Relaxed structures: amorphous SiO2/HfO2 with an oxide layer of 75% Ge and 25% Tc

Each slab has the added oxide between SiO2 below and HfO2 above. Learned potentials melted, quenched and relaxed it. DFT then relaxed only its middle, for up to 12 steps.

A slab (Ge6Hf24O115Si24Tc2), relaxed in r2SCAN:
171
Lattice="10.5 0 0 0 10.5 0 0 0 30" pbc="T T F"
O 4.412 6.795 5.294
O 7.144 5.593 5.395
O 6.762 8.245 5.434
O 9.366 8.758 5.442
O 7.743 0.365 5.628
O 1.712 7.989 5.624
O 1.966 5.513 5.83
Si 6.051 6.814 5.809
O 9.973 4.476 5.877
Si 2.872 6.86 6.015
Si 7.913 9.271 6.023
O 7.751 3.126 6.173
Si 8.308 4.665 6.199
O 5.55 1.588 6.304
Si 0.274 8.526 6.262
Si 7.18 1.645 6.503
Si 0.908 4.649 6.736
O 0.64 10.018 6.753
O 3.124 0.401 6.854
O 1.903 3.441 7.259
Si 4.538 0.977 7.422
O 5.881 6.712 7.421
O 10.245 7.582 7.462
O 8.402 5.485 7.596
O 3.268 7.054 7.592
Si 1.796 0.036 7.724
O 7.734 9.245 7.671
O 4.245 4.676 7.797
O 7.498 1.3 8.081
O 0.429 5.288 8.168
Si 4.544 6.226 8.179
Si 9.655 6.299 8.247
Si 3.195 3.532 8.271
O 5.365 10.351 8.272
O 4.045 2.17 8.38
O 1.057 1.199 8.619
Si 6.973 10.341 8.63
O 2.264 9.379 8.77
O 2.929 3.898 9.774
O 9.277 6.632 9.764
O 4.338 6.12 9.857
Si 0.978 1.499 10.195
O 7.34 10.401 10.165
Si 2.316 9.611 10.434
O 10.132 0.769 10.736
O 2.299 0.718 10.753
O 0.929 2.974 10.765
Si 3.773 4.828 10.77
O 7.293 7.96 10.796
O 7.128 5.45 10.95
Si 8.206 6.654 10.967
O 3.713 9.052 11.023
O 0.974 9.13 11.319
Si 7.414 9.422 11.429
O 5.035 4.049 11.456
O 2.539 4.895 11.894
Si 10.316 10.172 11.907
Si 1.221 3.913 12.045
O 10.337 4.687 12.182
O 8.836 9.572 12.197
O 6.092 9.697 12.3
Ge 6.343 4.806 12.396
O 8.923 6.678 12.418
Si 4.556 9.19 12.412
O 4.566 7.74 13.081
Si 9.242 5.282 13.213
O 0.279 0.455 13.262
O 7.85 4.368 13.255
O 3.851 10.348 13.31
O 1.3 2.99 13.413
O 5.301 5.227 13.756
Si 0.815 1.652 14.213
Ge 4.221 6.507 14.245
O 2.495 6.252 14.307
O 7.313 7.019 14.365
O 6.992 1.36 14.57
O 9.999 5.423 14.639
Si 3.286 10.494 14.795
O 2.162 1.115 14.919
O 2.794 8.984 15.184
O 10.205 1.982 15.378
O 6.386 9.386 15.4
Tc 7.488 8.093 15.641
O 9.054 8.707 15.612
Hf 1.235 5.576 15.663
O 4.448 0.524 15.841
O 4.833 7.015 15.839
Tc 6.142 1.2 15.993
O 5.839 2.78 16.494
O 3.056 5.108 16.593
Ge 2.058 8.617 16.709
O 0.955 7.235 16.816
Ge 10.04 2.79 16.929
O 0.806 4.019 16.97
O 7.256 7.204 17.162
O 1.71 10.199 17.25
O 7.111 0.527 17.266
Ge 4.054 6.326 17.26
O 8.457 3.316 17.382
O 3.146 7.832 17.924
O 0.272 2.012 18.394
O 5.13 5.99 18.616
O 2.77 2.039 18.932
O 8.147 8.992 18.922
Hf 7.264 3.344 19.039
Hf 1.438 0.4 19.05
O 5.763 1.894 19.101
O 2.662 5.403 19.058
O 5.585 8.967 19.081
Hf 1.573 3.697 19.169
O 7.635 5.339 19.222
O 0.13 5.405 19.155
Hf 6.865 7.285 19.18
O 0.618 8.942 19.248
Hf 1.409 7.035 19.323
O 8.397 1.635 19.384
Hf 6.932 0.09 19.49
O 3.001 10.457 20.277
Hf 4.222 1.993 20.415
Hf 4.179 5.415 20.488
Hf 9.216 5.47 20.547
Hf 9.42 8.961 20.493
O 2.97 7.308 20.62
Hf 4.238 8.897 20.555
O 8.257 7.248 20.712
O 0.128 0.501 20.774
Ge 9.498 2.013 20.757
O 0.353 3.305 20.834
O 8.387 3.548 20.79
O 3.018 3.687 20.75
O 5.538 3.79 20.789
O 5.448 0.191 21.011
O 0.239 7.117 21.006
O 5.549 7.096 20.953
O 8.113 10.386 21.065
O 4.388 1.908 22.626
O 9.642 1.907 22.602
O 4.387 5.407 22.625
O 9.64 5.405 22.602
O 4.387 8.907 22.626
O 9.64 8.906 22.602
O 1.67 1.9 22.811
O 6.915 1.909 22.81
O 1.669 5.402 22.809
O 6.914 5.407 22.81
O 1.669 8.902 22.812
O 6.912 8.908 22.812
Hf 0.555 0.151 23.09
Hf 5.799 0.158 23.107
Hf 0.555 3.651 23.087
Hf 5.799 3.657 23.108
Hf 0.554 7.152 23.087
Hf 5.799 7.156 23.108
Hf 3.135 1.901 24.209
Hf 8.392 1.906 24.19
Hf 3.134 5.401 24.207
Hf 8.392 5.405 24.189
Hf 3.135 8.901 24.209
Hf 8.391 8.906 24.19
O 1.986 0.151 24.63
O 4.43 0.155 24.582
O 7.244 0.159 24.625
O 9.682 0.156 24.558
O 1.987 3.651 24.625
O 4.43 3.655 24.583
O 7.245 3.658 24.626
O 9.685 3.653 24.558
O 1.987 7.151 24.625
O 4.43 7.153 24.582
O 7.245 7.156 24.624
O 9.684 7.157 24.557

A slab (Ge6Hf24O115Si24Tc2), relaxed in r2SCAN:
171
Lattice="10.5 0 0 0 10.5 0 0 0 30" pbc="T T F"
O 4.008 6.889 5.337
O 0.987 2.714 5.474
O 1.86 5.415 5.463
O 1.375 8.033 5.52
O 0.278 0.039 5.667
O 5.607 4.732 5.707
O 6.736 7.254 5.721
Si 2.464 6.873 5.933
O 9.162 8.438 5.874
Si 5.41 6.345 6.031
O 5.872 1.86 6.058
Si 0.933 4.253 6.096
O 9.908 4.815 6.201
Si 0.179 8.973 6.173
Si 1.073 1.298 6.326
O 6.916 9.828 6.32
O 2.594 0.757 6.547
Si 6.163 3.413 6.524
O 7.766 3.491 6.543
Si 7.649 8.38 6.512
Si 6.219 0.589 7.054
Si 8.824 4.387 7.342
O 1.383 4.031 7.625
O 5.21 6.527 7.629
O 2.664 7.051 7.553
O 4.829 0.07 7.75
O 0.377 8.959 7.772
O 0.527 1.597 7.856
Si 3.307 0.58 8.002
O 5.564 3.476 8.025
O 8.032 5.595 8.022
O 7.77 8.082 8.122
O 7.292 1.156 8.167
Si 3.836 6.4 8.48
O 3.392 2.081 8.625
Si 0.557 3.048 8.604
O 9.531 3.603 8.582
O 3.46 4.846 8.603
Si 4.21 3.451 8.888
O 2.446 10.055 8.964
Si 8.121 6.841 9.061
Si 1.085 9.188 9.209
Si 7.606 1.35 9.683
O 9.538 6.922 9.793
O 1.463 7.788 9.92
O 1.223 2.656 10.02
O 4.043 7.005 9.991
O 9.153 1.339 10.091
O 6.891 10.461 10.166
O 7.052 6.917 10.284
O 0.018 9.739 10.315
O 7.014 2.632 10.48
O 4.561 3.205 10.457
O 1.018 5.23 10.517
Si 0.437 6.702 10.575
Si 9.72 0.315 11.209
Si 5.698 2.606 11.433
Si 3.927 6.706 11.589
Ge 1.186 2.437 11.724
Si 6.681 7.362 11.77
Si 6.845 10.345 11.758
O 3.076 5.466 12.052
O 6.269 8.889 12.127
O 0.249 1.045 12.193
O 5.836 1.084 12.155
O 5.415 6.493 12.208
O 0.41 6.834 12.25
O 8.446 10.348 12.157
O 2.774 1.972 12.405
Ge 1.349 5.294 12.492
O 3.426 8.099 12.456
O 0.499 3.741 12.601
O 5.565 3.62 12.675
O 7.986 7.062 12.745
Si 2.828 1.549 13.976
O 2.355 10.461 14.035
Tc 3.141 8.808 14.121
Ge 5.264 3.181 14.323
O 1.737 5.278 14.27
O 4.432 1.549 14.498
Tc 8.469 6.77 14.466
O 8.634 5.039 14.636
O 6.884 2.724 14.723
O 2.043 2.635 14.823
O 9.864 7.557 14.888
O 4.669 9.353 14.918
O 4.128 4.263 15.027
Si 2.444 4.199 15.253
O 2.398 7.89 15.26
O 7.258 7.281 15.49
O 9.552 2.8 15.68
Ge 8.019 3.577 15.712
Ge 4.834 0.318 16.126
O 6.389 0.599 16.67
O 3.308 0.565 16.767
O 2.075 4.397 16.763
O 7.141 4.395 16.876
O 0.668 0.842 17.083
Ge 10.035 2.082 17.212
O 8.517 1.952 18.116
O 0.164 3.17 18.447
Hf 2.09 0.447 18.531
O 3.155 9.188 18.579
O 8.32 9.43 18.625
O 2.808 2.433 18.735
O 0.58 6.054 18.733
O 3.095 6.074 18.669
O 5.821 6.06 18.74
O 8.303 6.07 18.686
O 5.831 9.371 18.701
O 5.906 2.504 18.797
Hf 1.921 4.329 18.795
O 0.668 9.319 18.764
Hf 7.022 0.616 18.851
Hf 6.975 4.377 18.922
Hf 7.173 7.741 19.127
Hf 1.876 7.663 19.169
Hf 4.37 2.441 20.158
Hf 9.745 2.461 20.216
O 8.51 4.087 20.224
Hf 9.71 5.941 20.18
Hf 4.434 5.973 20.23
Hf 4.465 9.399 20.209
Hf 9.72 9.525 20.153
O 3.36 0.608 20.27
O 0.591 0.825 20.441
O 8.509 0.784 20.374
O 3.337 4.229 20.362
O 8.596 7.759 20.528
O 5.845 0.652 20.614
O 3.298 7.702 20.631
O 0.589 4.208 20.654
O 5.817 4.292 20.663
O 0.569 7.688 20.721
O 5.865 7.72 20.699
O 4.687 2.469 22.325
O 9.938 2.472 22.314
O 4.687 5.968 22.326
O 9.941 5.974 22.311
O 4.683 9.476 22.326
O 9.937 9.483 22.311
O 1.969 2.473 22.517
O 7.215 2.47 22.519
O 1.969 5.97 22.513
O 7.215 5.973 22.512
O 1.966 9.474 22.518
O 7.213 9.473 22.513
Hf 0.853 0.725 22.799
Hf 6.099 0.722 22.809
Hf 0.854 4.221 22.796
Hf 6.102 4.221 22.806
Hf 0.856 7.722 22.795
Hf 6.101 7.722 22.806
Hf 3.439 2.47 23.911
Hf 8.693 2.471 23.902
Hf 3.438 5.968 23.909
Hf 8.691 5.973 23.896
Hf 3.437 9.472 23.912
Hf 8.69 9.473 23.898
O 2.291 0.723 24.333
O 4.735 0.721 24.287
O 7.545 0.72 24.331
O 9.986 0.725 24.274
O 2.291 4.222 24.333
O 4.735 4.217 24.282
O 7.546 4.225 24.327
O 9.986 4.223 24.267
O 2.293 7.719 24.327
O 4.736 7.72 24.282
O 7.547 7.724 24.326
O 9.988 7.725 24.264

A slab (Ge6Hf24O115Si24Tc2), relaxed in r2SCAN:
171
Lattice="10.5 0 0 0 10.5 0 0 0 30" pbc="T T F"
O 7.545 0.778 5.215
O 10.329 0.141 5.331
O 1.851 8.677 5.443
O 4.796 1.503 5.559
O 2.276 0.732 5.709
O 6.737 3.185 5.727
O 2.401 5.958 5.661
Si 8.825 0.057 5.943
O 4.416 7.71 5.944
O 8.548 8.969 5.938
Si 6.364 1.635 5.972
Si 1.202 10.078 6.036
O 6.147 5.694 6.139
Si 2.773 7.508 6.096
O 2.776 3.269 6.219
Si 3.366 1.736 6.326
Si 2.027 4.667 6.629
O 0.393 4.509 6.675
Si 6.69 4.343 6.839
O 9.346 6.672 6.88
Si 5.548 6.995 6.9
Si 8.456 7.984 7.204
O 8.212 4.478 7.382
O 6.854 7.806 7.412
O 8.913 0.657 7.476
Si 9.656 5.201 7.49
O 6.475 1.238 7.554
O 0.888 9.844 7.627
O 2.497 7.604 7.696
O 3.584 1.217 7.841
O 5.593 3.934 7.982
O 2.55 5.073 8.117
O 4.798 6.534 8.261
Si 7.773 1.135 8.538
O 9.142 8.653 8.509
Si 3.217 6.475 8.607
Si 0.05 9.358 8.929
O 10.115 5.268 9.038
O 8.24 2.535 9.212
Si 3.929 1.061 9.389
Si 5.301 3.686 9.559
O 7.414 0.202 9.813
O 5.135 2.081 9.786
O 0.841 8.262 9.842
O 10.28 0.073 9.987
O 4.38 10.095 9.957
O 3.076 6.817 10.14
O 2.563 1.442 10.181
O 3.93 4.249 10.19
O 6.606 4.309 10.31
Si 7.857 3.31 10.6
Si 10.357 5.036 10.616
O 1.358 4.497 10.921
O 9.187 4.039 11.15
Si 7.318 0.623 11.398
Si 2.888 4.281 11.446
O 10.188 6.447 11.387
Si 0.56 7.804 11.384
Si 10.207 0.027 11.63
O 7.203 2.23 11.611
Si 4.586 9.813 11.567
Si 3.306 7.062 11.712
Si 2.42 1.387 11.803
O 4.426 8.223 11.925
O 6.07 10.3 12.019
O 8.729 0.381 12.134
O 10.323 9.002 12.14
O 0.889 1.007 12.181
O 3.455 0.229 12.321
O 2.857 2.888 12.295
O 3.458 5.553 12.329
O 1.907 7.628 12.251
O 4.253 1.99 14.714
O 10.366 10.414 14.896
O 5.005 4.495 15.499
O 8.777 2.202 15.791
O 1.29 2.161 16.019
Ge 0.146 9.112 16.04
Ge 10.229 1.287 16.089
Tc 4.646 2.885 16.057
O 4.951 8.243 16.137
O 1.737 8.429 16.108
O 7.115 6.967 16.233
O 9.636 7.738 16.164
O 3.847 0.229 16.711
O 6.128 2.335 16.73
Hf 5.391 6.133 16.846
O 3.327 6.174 16.777
Ge 8.604 6.623 17.021
O 3.347 3.073 17.229
O 9.516 5.085 17.191
Tc 4.834 9.498 17.308
O 6.383 10.322 17.346
O 10.385 10.345 17.343
Hf 8.255 3.206 17.436
Ge 2.352 7.421 17.417
O 6.854 4.751 17.493
Ge 1.476 2.75 17.691
O 10.196 2.271 17.927
O 3.431 8.59 18.261
O 1.17 7.06 18.69
O 1.316 4.144 18.839
O 5.302 6.523 18.778
O 8.567 6.83 18.839
O 7.939 1.768 18.889
O 1.923 1.657 19.062
O 5.547 9.043 19.096
O 5.262 3.79 19.317
Hf 10.266 5.461 19.331
O 8.542 9.656 19.319
Hf 10.275 0.246 19.416
O 4.662 0.922 19.446
O 8.556 4.204 19.389
Hf 6.729 0.175 19.549
Hf 6.646 5.206 19.552
O 1.597 9.798 19.581
Ge 3.059 0.314 20.002
O 10.194 1.728 20.73
Hf 4.972 7.842 20.663
Hf 1.557 8.008 20.713
Hf 8.504 8.114 20.703
Hf 4.871 2.668 20.816
Hf 8.383 2.733 20.8
Hf 1.584 3.049 20.76
O 3.204 6.949 20.789
O 10.277 6.904 20.783
O 6.799 6.841 20.869
O 6.702 1.574 21.048
O 10.428 4.288 21.127
O 3.471 9.437 21.133
O 3.247 4.051 21.218
O 6.806 9.396 21.203
O 10.218 9.426 21.161
O 3.02 1.56 21.253
O 6.817 4.115 21.287
O 1.527 3.013 22.861
O 5.028 3.012 22.858
O 8.531 3.014 22.856
O 1.52 8.264 22.854
O 5.029 8.262 22.854
O 8.54 8.264 22.854
O 1.528 0.291 23.048
O 5.029 0.288 23.049
O 8.53 0.291 23.045
O 1.526 5.539 23.05
O 8.528 5.54 23.045
O 5.027 5.537 23.05
Hf 3.275 4.423 23.343
Hf 6.778 4.424 23.34
Hf 10.276 4.422 23.341
Hf 3.276 9.677 23.337
Hf 6.781 9.675 23.335
Hf 10.279 9.672 23.339
Hf 1.527 1.757 24.443
Hf 5.029 1.759 24.44
Hf 8.53 1.758 24.439
Hf 1.525 7.011 24.438
Hf 5.028 7.01 24.437
Hf 8.53 7.01 24.436
O 10.274 3.05 24.815
O 3.278 3.053 24.816
O 6.78 3.052 24.811
O 3.274 8.303 24.805
O 6.781 8.303 24.805
O 10.279 8.302 24.816
O 3.278 0.611 24.864
O 6.779 0.611 24.863
O 10.278 0.607 24.866
O 3.276 5.864 24.865
O 6.778 5.862 24.864
O 10.275 5.858 24.866

A slab (Ge6Hf24O115Si24Tc2), relaxed in r2SCAN:
171
Lattice="10.5 0 0 0 10.5 0 0 0 30" pbc="T T F"
O 3.939 5.173 5.384
O 6.318 6.711 5.361
O 8.316 8.392 5.54
O 1.421 1.264 5.615
O 9.181 1.003 5.681
O 1.202 4.577 5.68
O 3.978 0.631 5.816
O 5.67 9.144 5.848
O 0.269 9.429 5.816
O 8.992 4.563 5.878
O 10.44 6.802 5.887
O 6.534 1.057 6.04
Si 5.37 5.598 6.053
Si 6.825 8.054 6.123
Si 0.126 0.5 6.199
O 6.305 4.277 6.209
Si 9.786 8.22 6.246
Si 2.709 4.539 6.272
Si 10.389 5.257 6.36
Si 5.329 0.082 6.49
Si 2.78 1.459 6.484
O 3.137 3.019 6.569
Si 7.97 1.132 6.763
Si 7.769 4.099 6.868
O 8.038 2.604 7.398
O 4.993 6.322 7.454
O 2.613 5.385 7.656
O 0.086 0.824 7.811
O 7.034 8.044 7.752
O 9.595 8.329 7.862
O 8.042 10.459 7.875
O 2.591 0.856 7.985
O 10.423 5.112 7.995
O 5.168 0.045 8.113
O 7.86 4.992 8.217
Si 8.206 8.943 8.44
Si 3.793 6.082 8.497
Si 1.27 0.757 8.912
Si 9.235 4.966 9.087
O 3.47 7.41 9.361
O 4.328 4.937 9.51
Si 4.821 0.276 9.697
O 9.104 3.454 9.823
O 1.043 9.909 9.769
O 1.191 2.015 9.912
O 8.216 8.71 10.027
O 4.298 1.784 10.135
O 3.784 9.664 10.156
O 9.753 5.598 10.515
O 6.101 0.143 10.751
O 6.443 5.786 10.872
Si 3.691 8.119 10.93
Si 4.854 5.356 10.97
Si 9.51 4.077 11.258
Si 1.08 9.567 11.356
Si 1.23 2.073 11.521
Si 4.159 2.538 11.564
O 3.951 6.528 11.59
Si 8.632 8.539 11.579
O 2.248 8.513 11.701
O 4.883 3.945 11.759
O 10.168 8.913 11.83
O 2.615 2.736 11.986
O 0.086 3.135 12.011
O 5.026 8.611 11.995
O 1.136 0.552 12.103
Si 7.412 5.754 12.147
Si 6.07 9.806 12.148
O 8.323 7.077 12.21
O 8.335 4.419 12.313
O 7.641 9.514 12.424
O 4.828 1.579 12.719
O 6.4 5.651 13.433
O 5.79 10.304 13.877
Ge 5.069 1.733 14.43
O 4.547 3.498 14.539
O 1.318 3.512 14.557
O 7.172 7.928 14.809
Ge 6.806 6.241 14.97
Ge 6.165 9.282 15.238
O 6.602 1.871 15.377
O 0.643 10.035 15.503
O 3.985 1.099 15.664
O 8.05 5.35 15.759
O 5.249 6.013 15.949
Ge 4.684 4.337 16.007
Tc 1.422 3.6 16.203
O 4.865 8.712 16.207
O 1.691 7.689 16.32
O 7.247 10.064 16.494
O 9.339 8.074 16.6
Tc 0.528 8.83 16.643
O 2.956 4.459 16.657
O 0.009 4.36 16.799
O 1.598 2.008 16.855
Ge 6.585 2.13 17.106
O 5.676 3.685 17.268
Hf 8.861 5.965 17.483
Hf 3.449 1.034 17.557
O 7.165 7.298 17.605
Ge 7.93 8.884 17.556
Hf 4.941 7.395 17.722
O 8.062 2.177 17.973
O 2.997 9.781 18.131
O 5.385 1.311 18.185
O 0.382 9.58 18.201
O 3.201 6.782 18.34
O 0.043 6.394 18.377
O 5.338 5.783 19.117
O 5.28 8.835 19.121
O 0.034 2.167 19.192
O 8.371 9.288 19.165
O 3.165 2.143 19.279
O 8.347 5.383 19.27
Hf 8.567 2.123 19.949
Hf 3.38 5.717 20.008
Hf 3.165 9.195 20.05
O 1.661 4.583 20.153
Hf 10.364 5.623 20.225
O 1.597 8.003 20.186
Hf 5.253 2.102 20.25
O 6.885 3.37 20.265
Hf 0.004 9.219 20.308
O 6.952 0.823 20.37
Hf 1.433 2.184 20.413
O 1.67 0.128 20.507
Hf 6.661 5.47 20.501
Hf 6.564 9.277 20.546
O 4.37 3.994 20.843
O 7.015 7.388 20.832
O 4.43 0.25 20.865
O 9.493 0.44 20.901
O 9.523 3.843 20.896
O 4 7.398 20.924
O 9.674 7.424 20.894
O 0.351 2.146 22.469
O 5.601 2.147 22.471
O 0.352 5.656 22.467
O 5.602 5.652 22.471
O 0.353 9.153 22.468
O 5.602 9.153 22.47
O 3.074 2.156 22.664
O 8.323 2.157 22.664
O 3.075 5.656 22.665
O 8.323 5.656 22.663
O 3.074 9.155 22.663
O 8.325 9.155 22.664
Hf 4.19 0.406 22.953
Hf 9.44 0.406 22.952
Hf 4.189 3.906 22.957
Hf 9.437 3.908 22.953
Hf 4.189 7.407 22.954
Hf 9.44 7.406 22.951
Hf 1.604 2.153 24.053
Hf 6.854 2.153 24.055
Hf 1.603 5.655 24.053
Hf 6.854 5.655 24.055
Hf 1.603 9.154 24.053
Hf 6.855 9.154 24.054
O 0.31 0.406 24.425
O 5.561 0.406 24.426
O 0.311 3.907 24.423
O 5.561 3.905 24.428
O 0.31 7.407 24.425
O 5.561 7.409 24.427
O 2.751 0.405 24.477
O 8.002 0.405 24.477
O 2.751 3.905 24.481
O 8.002 3.907 24.48
O 2.751 7.405 24.478
O 8.003 7.404 24.479

A slab (Ge6Hf24O115Si24Tc2), relaxed in r2SCAN:
171
Lattice="10.5 0 0 0 10.5 0 0 0 30" pbc="T T F"
O 1.486 5.811 5.149
O 1.448 0.438 5.443
O 2.027 2.975 5.405
O 0.643 8.482 5.506
O 9.312 0.175 5.824
O 3.98 1.221 5.821
O 10.128 4.132 5.902
Si 1.259 4.335 5.863
O 6.756 0.891 5.986
Si 2.407 1.551 6.139
Si 1.515 7.2 6.058
O 5.111 9.277 6.067
Si 0.287 9.986 6.065
O 3.102 7.544 6.272
Si 5.26 0.381 6.391
Si 8.188 0.898 6.798
Si 4.492 8.036 6.95
O 8.543 2.497 7.125
O 7.865 5.227 7.079
O 5.612 6.841 7.146
Si 9.067 4.085 7.157
O 1.867 4.511 7.366
O 0.76 6.857 7.465
O 0.387 9.993 7.688
O 2.063 1.444 7.769
Si 6.961 6.324 7.944
O 5.217 0.581 7.992
O 8.077 10.421 8.143
Si 0.943 5.465 8.286
O 10.018 4.666 8.408
O 7.754 7.709 8.377
O 4.125 8.691 8.407
Si 0.948 0.635 8.69
O 10.326 1.748 9.122
Si 7.731 9.16 9.095
Si 4.861 9.972 9.1
O 6.656 5.426 9.3
O 6.259 9.411 9.721
O 1.462 5.791 9.772
O 8.329 3.373 10.009
O 1.427 10.466 10.04
O 4.02 0.145 10.253
O 8.819 9.129 10.286
Si 9.524 2.337 10.407
Si 7.212 4.465 10.502
O 1.682 8.11 11.047
O 8.795 1.119 11.182
O 6.003 3.643 11.207
Si 1.321 6.553 11.197
O 0.126 3 11.42
Si 1.418 9.646 11.425
O 7.894 5.422 11.616
Si 9.004 10.071 11.593
Si 3.983 0.43 11.834
O 10.331 6.396 11.819
O 4.07 2.017 12.067
O 2.418 5.942 12.195
O 10.492 9.804 12.163
O 2.59 10.282 12.352
Si 5.167 3.13 12.502
O 5.269 10.267 12.504
Si 9.105 5.725 12.634
O 7.897 9.717 12.685
Si 0.242 3.264 13.026
O 4.303 4.354 13.079
O 9.629 4.388 13.387
Si 2.846 4.958 13.387
Si 6.454 9.694 13.399
O 1.705 3.799 13.479
O 6.158 2.565 13.648
O 6.087 8.142 13.668
O 10.388 1.884 13.794
O 8.554 6.697 13.803
Ge 7.079 7.096 14.624
O 6.616 0.025 14.775
O 3.064 5.819 14.758
O 6.067 5.78 15.12
Ge 6.462 1.73 15.171
Ge 9.667 1.458 15.313
O 9.544 10.204 15.3
O 8.108 2.244 15.596
O 4.226 9.256 15.598
Ge 4.448 5.717 15.836
O 7.582 7.979 16.048
Ge 8.848 9.1 16.443
O 5.379 1.843 16.477
O 10.263 7.892 16.531
O 0.013 2.167 16.643
O 4.415 4.246 16.667
O 4.296 7.054 17.008
Tc 4.157 8.874 17.224
O 9.579 5.287 17.37
O 2.653 9.672 17.643
O 1.545 6.08 17.653
Tc 0.022 6.717 17.84
O 5.529 9.623 17.899
Hf 9.418 3.128 17.988
O 8.527 9.69 17.999
Hf 5.141 3.09 18.083
O 7.257 2.859 18.216
O 0.535 3.669 19.097
O 5.832 4.816 19.139
O 9.112 6.993 19.149
O 0.748 7.97 19.127
O 4.006 1.441 19.204
O 3.507 3.958 19.246
O 9.202 1.588 19.323
O 3.747 8.174 19.313
O 6.504 7.723 19.515
O 1.304 0.742 19.551
Hf 7.335 9.541 19.636
O 6.674 0.9 19.808
Hf 2.209 2.552 19.813
O 8.555 4.215 19.761
Hf 2.161 9.409 19.762
Hf 7.316 5.928 19.883
Ge 7.563 2.473 20.02
O 5.98 2.878 20.901
Hf 4.594 4.531 20.918
Hf 10.216 0.806 20.975
Hf 4.913 0.933 20.968
Hf 10.172 4.294 21.032
O 0.692 5.961 21.006
Hf 10.148 7.619 20.973
Hf 4.847 7.77 20.96
O 5.838 9.564 21.129
O 8.698 9.579 21.107
O 0.697 9.406 21.207
O 0.769 2.566 21.353
O 5.994 6.045 21.362
O 3.485 6.163 21.429
O 3.361 9.795 21.353
O 8.626 2.414 21.505
O 3.446 2.609 21.468
O 8.655 6.154 21.486
O 4.56 0.847 23.092
O 9.807 0.856 23.08
O 4.564 4.349 23.09
O 9.809 4.354 23.084
O 4.564 7.841 23.095
O 9.811 7.851 23.085
O 2.033 0.842 23.276
O 7.28 0.857 23.284
O 2.034 4.341 23.278
O 7.282 4.359 23.289
O 2.038 7.84 23.283
O 7.282 7.853 23.287
Hf 3.15 2.594 23.57
Hf 8.395 2.606 23.569
Hf 3.152 6.09 23.573
Hf 8.397 6.105 23.573
Hf 3.15 9.593 23.575
Hf 8.395 9.606 23.567
Hf 0.56 0.844 24.664
Hf 5.811 0.852 24.678
Hf 0.561 4.342 24.668
Hf 5.811 4.352 24.68
Hf 0.562 7.842 24.669
Hf 5.813 7.849 24.682
O 4.517 2.601 25.047
O 9.768 2.602 25.04
O 9.765 6.1 25.046
O 9.764 9.605 25.038
O 1.709 2.59 25.091
O 6.96 2.603 25.1
O 1.706 6.089 25.092
O 4.514 6.093 25.055
O 6.959 6.105 25.106
O 1.705 9.592 25.092
O 4.514 9.599 25.053
O 6.957 9.603 25.097
